Relaxed structures: C2/m ZnV2O6(001) on Pnma ThSe2(100)

5 cells of ZnV2O6(001) on 2 of ThSe2(100), with [100] along [010]; the film is strained by +4.0% and −3.7% in the plane and −0.6% along its normal. The learned potential PET-MAD placed the film on the substrate, for up to three pairs of terminations. DFT then relaxed up to 6 Å on each side of the interface, with the rest of the substrate held and the rest of the film rigid, and the same atoms of each slab alone.

The interface (120 O, 48 Se, 24 Th, 40 V and 20 Zn atoms), relaxed in r2SCAN+rVV10:
252
Lattice="-8.8648 0 0 -4.4324 -9.0853 0 0 0 60.48" pbc="T T F"
Se -9.969 -7.241 6.647
Se -5.536 -7.241 6.647
Se -7.757 -4.372 7.267
Se -3.324 -4.372 7.267
Th -12.186 -7.529 8.385
Th -7.754 -7.529 8.385
Th -9.974 -3.486 8.797
Th -5.541 -3.486 8.797
Se -5.534 -0.634 8.993
Se -1.102 -0.634 8.993
Se -9.972 -6.028 10.236
Se -5.54 -6.028 10.236
Se -7.757 -2.922 10.825
Se -3.325 -2.922 10.825
Se -12.189 -8.447 11.384
Se -7.756 -8.447 11.384
Th -5.54 -1.101 12.331
Th -1.108 -1.101 12.331
Th -7.757 -5.644 12.358
Th -3.324 -5.644 12.358
Se -9.973 -3.904 13.179
Se -5.54 -3.904 13.179
Se -9.973 -7.593 14.029
Se -5.54 -7.593 14.029
Se -7.757 -1.492 14.466
Se -3.324 -1.492 14.466
Se -7.757 -5.181 15.315
Se -3.324 -5.181 15.315
Th -9.973 -3.442 16.137
Th -5.54 -3.442 16.137
Th -12.189 -7.984 16.164
Th -7.757 -7.984 16.164
Se -5.54 -0.639 16.985
Se -1.108 -0.639 16.985
Se -9.973 -6.035 17.834
Se -5.54 -6.035 17.834
Se -7.757 -3.05 18.271
Se -3.324 -3.05 18.271
Se -12.189 -8.447 19.121
Se -7.757 -8.447 19.121
Th -5.54 -1.101 19.942
Th -1.108 -1.101 19.942
Th -7.757 -5.644 19.969
Th -3.324 -5.644 19.969
Se -9.973 -3.904 20.79
Se -5.54 -3.904 20.79
Se -9.973 -7.593 21.639
Se -5.54 -7.593 21.639
Se -7.757 -1.492 22.077
Se -3.324 -1.492 22.077
Se -7.757 -5.181 22.926
Se -3.324 -5.181 22.926
Th -7.765 -7.991 23.729
Th -9.973 -3.442 23.747
Th -5.54 -3.442 23.747
Th -12.211 -7.932 23.898
Se -1.114 -0.656 24.587
Se -5.56 -0.624 24.574
Se -10.033 -6.094 25.427
Se -5.4 -6.027 25.451
Se -7.715 -3.034 25.84
Se -3.308 -3.089 25.977
Se -7.734 -8.47 26.691
Se -12.305 -8.474 26.936
Th -7.665 -5.718 27.394
Th -1.189 -1.371 27.479
Th -5.515 -1.254 27.457
Th -3.084 -5.644 27.863
Se -9.627 -4.056 28.526
Se -5.656 -3.991 28.633
O -10.956 -7.1 29.308
Se -3.39 -1.28 29.287
O -7.325 -6.452 29.44
Se -7.543 -1.214 29.66
O -3.265 -4.766 29.934
O -5.92 -8.484 30.74
V -6.568 -3.103 30.718
V -10.643 -7.212 31.012
V -6.558 -6.865 30.959
O -1.468 -2.673 30.998
V -2.202 -4.232 31.122
O -5.306 -5.846 31.294
O -9.518 -8.334 31.377
O -9.939 -5.587 31.382
O -7.657 -3.955 31.622
O -5.33 -2.569 31.643
V -1.561 -0.988 31.589
O -11.961 -7.392 32.137
O -7.556 -6.774 32.342
O -8.995 -0.968 32.383
O -3.118 -4.217 32.521
O -2.867 -0.912 32.642
Zn -4.236 -5.899 33.041
Zn -8.498 -8.375 33.137
Zn -8.403 -5.033 33.081
Zn -4.181 -2.547 33.231
Zn -12.498 -8.749 33.407
O -5.326 -7.808 33.849
O -5.272 -0.793 33.849
O -9.697 -6.327 33.899
O -5.354 -4.475 33.877
O -9.774 -2.987 33.852
O -3.287 -6.317 34.849
O -7.715 -8.122 34.943
O -7.742 -4.537 34.903
O -3.291 -2.651 34.947
O -7.679 -0.74 34.931
V -6.082 -8.094 35.32
V -10.533 -6.276 35.333
V -1.615 -2.706 35.261
V -6.046 -0.841 35.344
V -6.12 -4.49 35.352
O -1.356 -0.819 35.648
O -10.3 -8.111 35.79
O -5.903 -6.269 35.835
O -10.344 -4.513 35.834
O -5.897 -2.641 35.758
O -4.543 -8.115 36.633
O -8.975 -6.298 36.633
O -4.543 -4.481 36.633
O -8.975 -2.664 36.633
O -4.543 -0.847 36.633
V -8.762 -8.103 37.079
V -4.33 -6.286 37.079
V -8.762 -4.468 37.079
V -4.33 -2.651 37.079
V -8.762 -0.834 37.079
O -7.113 -8.062 37.471
O -11.545 -6.245 37.471
O -7.113 -4.428 37.471
O -2.68 -2.611 37.471
O -7.113 -0.794 37.471
O -9.5 -8.165 38.565
O -5.067 -6.348 38.565
O -9.5 -4.531 38.565
O -5.067 -2.714 38.565
O -0.635 -0.897 38.565
Zn -6.219 -8.117 39.193
Zn -10.651 -6.3 39.193
Zn -6.219 -4.482 39.193
Zn -1.786 -2.665 39.193
Zn -6.219 -0.848 39.193
O -11.809 -8.04 39.818
O -7.376 -6.223 39.818
O -2.944 -4.406 39.818
O -7.377 -2.589 39.818
O -2.944 -0.772 39.818
O -5.327 -8.152 40.918
O -9.76 -6.335 40.918
O -5.327 -4.518 40.918
O -9.76 -2.701 40.918
O -5.327 -0.884 40.918
V -12.541 -8.106 41.306
V -8.108 -6.289 41.306
V -3.676 -4.472 41.306
V -8.108 -2.655 41.306
V -3.676 -0.838 41.306
O -7.895 -8.097 41.751
O -3.463 -6.28 41.751
O -7.895 -4.463 41.751
O -3.463 -2.646 41.751
O -7.895 -0.829 41.751
O -10.974 -8.115 42.591
O -6.542 -6.298 42.591
O -10.974 -4.481 42.591
O -6.542 -2.664 42.591
O -2.109 -0.847 42.591
V -6.329 -8.103 43.036
V -10.761 -6.286 43.036
V -6.329 -4.468 43.036
V -1.896 -2.651 43.036
V -6.329 -0.834 43.036
O -4.679 -8.062 43.428
O -9.112 -6.245 43.428
O -4.679 -4.428 43.428
O -9.112 -2.611 43.428
O -4.679 -0.794 43.428
O -7.067 -8.165 44.523
O -11.499 -6.348 44.523
O -7.067 -4.531 44.523
O -2.634 -2.714 44.523
O -7.067 -0.897 44.523
Zn -12.65 -8.117 45.15
Zn -8.218 -6.3 45.15
Zn -3.785 -4.482 45.15
Zn -8.218 -2.665 45.15
Zn -3.785 -0.848 45.15
O -9.376 -8.04 45.775
O -4.943 -6.223 45.775
O -9.376 -4.406 45.775
O -4.943 -2.589 45.775
O -0.511 -0.772 45.775
O -11.759 -8.152 46.875
O -7.327 -6.335 46.875
O -2.894 -4.518 46.875
O -7.327 -2.701 46.875
O -2.894 -0.884 46.875
V -10.108 -8.106 47.264
V -5.675 -6.289 47.264
V -10.108 -4.472 47.264
V -5.675 -2.655 47.264
V -1.243 -0.838 47.264
O -5.462 -8.097 47.708
O -9.895 -6.28 47.708
O -5.462 -4.463 47.708
O -9.894 -2.646 47.708
O -5.462 -0.829 47.708
O -8.541 -8.115 48.548
O -4.109 -6.298 48.548
O -8.541 -4.481 48.548
O -4.109 -2.664 48.548
O -8.541 -0.847 48.548
V -12.786 -8.106 49.008
V -8.353 -6.289 49.008
V -3.921 -4.472 49.008
V -8.353 -2.655 49.008
V -3.921 -0.838 49.008
O -11.131 -8.101 49.398
O -6.699 -6.284 49.398
O -2.266 -4.467 49.398
O -6.699 -2.65 49.398
O -2.266 -0.833 49.398
O -4.691 -8.109 50.463
O -9.123 -6.292 50.463
O -4.691 -4.475 50.463
O -9.123 -2.658 50.463
O -4.691 -0.84 50.463
Zn -10.319 -8.111 51.134
Zn -5.887 -6.294 51.134
Zn -10.319 -4.477 51.134
Zn -5.887 -2.66 51.134
Zn -1.454 -0.843 51.134
O -6.928 -8.103 51.868
O -11.361 -6.286 51.868
O -6.928 -4.469 51.868
O -2.496 -2.652 51.868
O -6.928 -0.835 51.868
O -9.361 -8.106 52.798
O -4.928 -6.289 52.798
O -9.361 -4.472 52.798
O -4.928 -2.655 52.798
O -0.496 -0.838 52.798
V -7.799 -8.109 53.28
V -3.366 -6.292 53.28
V -7.799 -4.475 53.28
V -3.366 -2.658 53.28
V -7.799 -0.841 53.28
O -12.036 -8.098 53.848
O -7.604 -6.281 53.848
O -3.172 -4.464 53.848
O -7.604 -2.647 53.848
O -3.172 -0.83 53.848

The strained slab of C2/m ZnV2O6(001) alone (120 O, 40 V and 20 Zn atoms), relaxed in r2SCAN+rVV10:
180
Lattice="-8.8648 0 0 -4.4324 -9.0853 0 0 0 38.4" pbc="T T F"
O -11.215 -7.662 7.14
O -3.349 -4.706 7.262
O -6.763 -5.266 7.764
O -1.788 -2.46 7.797
O -6.198 -8.41 7.874
V -2.245 -4.174 8.254
V -10.53 -7.283 8.514
V -6.4 -6.761 8.548
O -9.932 -5.474 8.51
V -1.589 -0.946 8.646
O -9.299 -8.394 8.812
O -5.172 -2.908 8.856
V -6.072 -4.211 9.213
O -5.065 -5.96 9.3
O -8.939 -0.979 9.282
O -7.547 -3.653 9.713
O -7.45 -6.795 9.817
O -11.691 -7.486 9.86
O -2.925 -4.126 9.872
O -2.739 -0.971 9.899
Zn -8.392 -8.468 10.502
Zn -3.933 -2.494 10.511
Zn -12.532 -9.007 10.618
Zn -3.635 -5.839 10.595
Zn -8.871 -4.616 10.635
O -5.418 -4.365 11.155
O -5.168 -0.94 11.248
O -5.299 -8.072 11.276
O -9.756 -6.153 11.326
O -9.75 -2.907 11.308
O -7.689 -8.158 12.33
O -7.612 -0.796 12.266
O -3.278 -6.273 12.437
O -7.704 -4.517 12.399
O -3.271 -2.678 12.382
V -6.053 -8.125 12.726
V -6.09 -4.492 12.736
V -1.618 -2.683 12.748
V -5.991 -0.884 12.708
V -10.488 -6.292 12.815
O -10.235 -8.124 13.155
O -5.843 -6.271 13.181
O -5.864 -2.664 13.206
O -1.361 -0.853 13.155
O -10.307 -4.495 13.291
O -4.514 -8.122 14.066
O -8.946 -6.305 14.066
O -4.514 -4.488 14.066
O -8.946 -2.671 14.066
O -4.514 -0.854 14.066
V -8.733 -8.11 14.511
V -4.301 -6.293 14.511
V -8.733 -4.476 14.511
V -4.301 -2.659 14.511
V -8.733 -0.841 14.511
O -7.084 -8.069 14.904
O -11.516 -6.252 14.904
O -7.084 -4.435 14.904
O -2.651 -2.618 14.904
O -7.084 -0.801 14.904
O -9.471 -8.172 15.998
O -5.039 -6.355 15.998
O -9.471 -4.538 15.998
O -5.039 -2.721 15.998
O -0.606 -0.904 15.998
Zn -6.19 -8.124 16.625
Zn -10.622 -6.307 16.625
Zn -6.19 -4.49 16.625
Zn -1.758 -2.672 16.625
Zn -6.19 -0.855 16.625
O -11.78 -8.047 17.25
O -7.348 -6.23 17.25
O -2.915 -4.413 17.25
O -7.348 -2.596 17.25
O -2.915 -0.779 17.25
O -5.299 -8.159 18.351
O -9.731 -6.342 18.351
O -5.299 -4.525 18.351
O -9.731 -2.708 18.351
O -5.299 -0.891 18.351
V -12.512 -8.113 18.739
V -8.08 -6.296 18.739
V -3.647 -4.479 18.739
V -8.08 -2.662 18.739
V -3.647 -0.845 18.739
O -7.867 -8.104 19.184
O -3.434 -6.287 19.184
O -7.867 -4.47 19.184
O -3.434 -2.653 19.184
O -7.867 -0.836 19.184
O -10.946 -8.122 20.023
O -6.513 -6.305 20.023
O -10.946 -4.488 20.023
O -6.513 -2.671 20.023
O -2.081 -0.854 20.023
V -6.3 -8.11 20.469
V -10.732 -6.293 20.469
V -6.3 -4.476 20.469
V -1.868 -2.659 20.469
V -6.3 -0.841 20.469
O -4.651 -8.069 20.861
O -9.083 -6.252 20.861
O -4.651 -4.435 20.861
O -9.083 -2.618 20.861
O -4.651 -0.801 20.861
O -7.038 -8.172 21.955
O -11.47 -6.355 21.955
O -7.038 -4.538 21.955
O -2.606 -2.721 21.955
O -7.038 -0.904 21.955
Zn -12.622 -8.124 22.583
Zn -8.189 -6.307 22.583
Zn -3.757 -4.49 22.583
Zn -8.189 -2.672 22.583
Zn -3.757 -0.855 22.583
O -9.347 -8.047 23.208
O -4.915 -6.23 23.208
O -9.347 -4.413 23.208
O -4.914 -2.596 23.208
O -0.482 -0.779 23.208
O -11.73 -8.159 24.308
O -7.298 -6.342 24.308
O -2.865 -4.525 24.308
O -7.298 -2.708 24.308
O -2.865 -0.891 24.308
V -10.079 -8.113 24.696
V -5.646 -6.296 24.696
V -10.079 -4.479 24.696
V -5.646 -2.662 24.696
V -1.214 -0.845 24.696
O -5.433 -8.104 25.141
O -9.866 -6.287 25.141
O -5.433 -4.47 25.141
O -9.866 -2.653 25.141
O -5.433 -0.836 25.141
O -8.512 -8.122 25.98
O -4.08 -6.305 25.98
O -8.512 -4.488 25.98
O -4.08 -2.671 25.98
O -8.512 -0.854 25.98
V -12.757 -8.113 26.44
V -8.325 -6.296 26.44
V -3.892 -4.479 26.44
V -8.325 -2.662 26.44
V -3.892 -0.845 26.44
O -11.102 -8.108 26.831
O -6.67 -6.291 26.831
O -2.238 -4.474 26.831
O -6.67 -2.657 26.831
O -2.238 -0.84 26.831
O -4.662 -8.116 27.896
O -9.094 -6.299 27.896
O -4.662 -4.482 27.896
O -9.094 -2.665 27.896
O -4.662 -0.848 27.896
Zn -10.291 -8.118 28.567
Zn -5.858 -6.301 28.567
Zn -10.291 -4.484 28.567
Zn -5.858 -2.667 28.567
Zn -1.426 -0.85 28.567
O -6.9 -8.111 29.301
O -11.332 -6.293 29.301
O -6.9 -4.476 29.301
O -2.467 -2.659 29.301
O -6.9 -0.842 29.301
O -9.332 -8.113 30.23
O -4.899 -6.296 30.23
O -9.332 -4.479 30.23
O -4.899 -2.662 30.23
O -0.467 -0.845 30.23
V -7.77 -8.116 30.713
V -3.338 -6.299 30.713
V -7.77 -4.482 30.713
V -3.338 -2.665 30.713
V -7.77 -0.848 30.713
O -12.008 -8.105 31.28
O -7.575 -6.288 31.28
O -3.143 -4.471 31.28
O -7.575 -2.654 31.28
O -3.143 -0.837 31.28
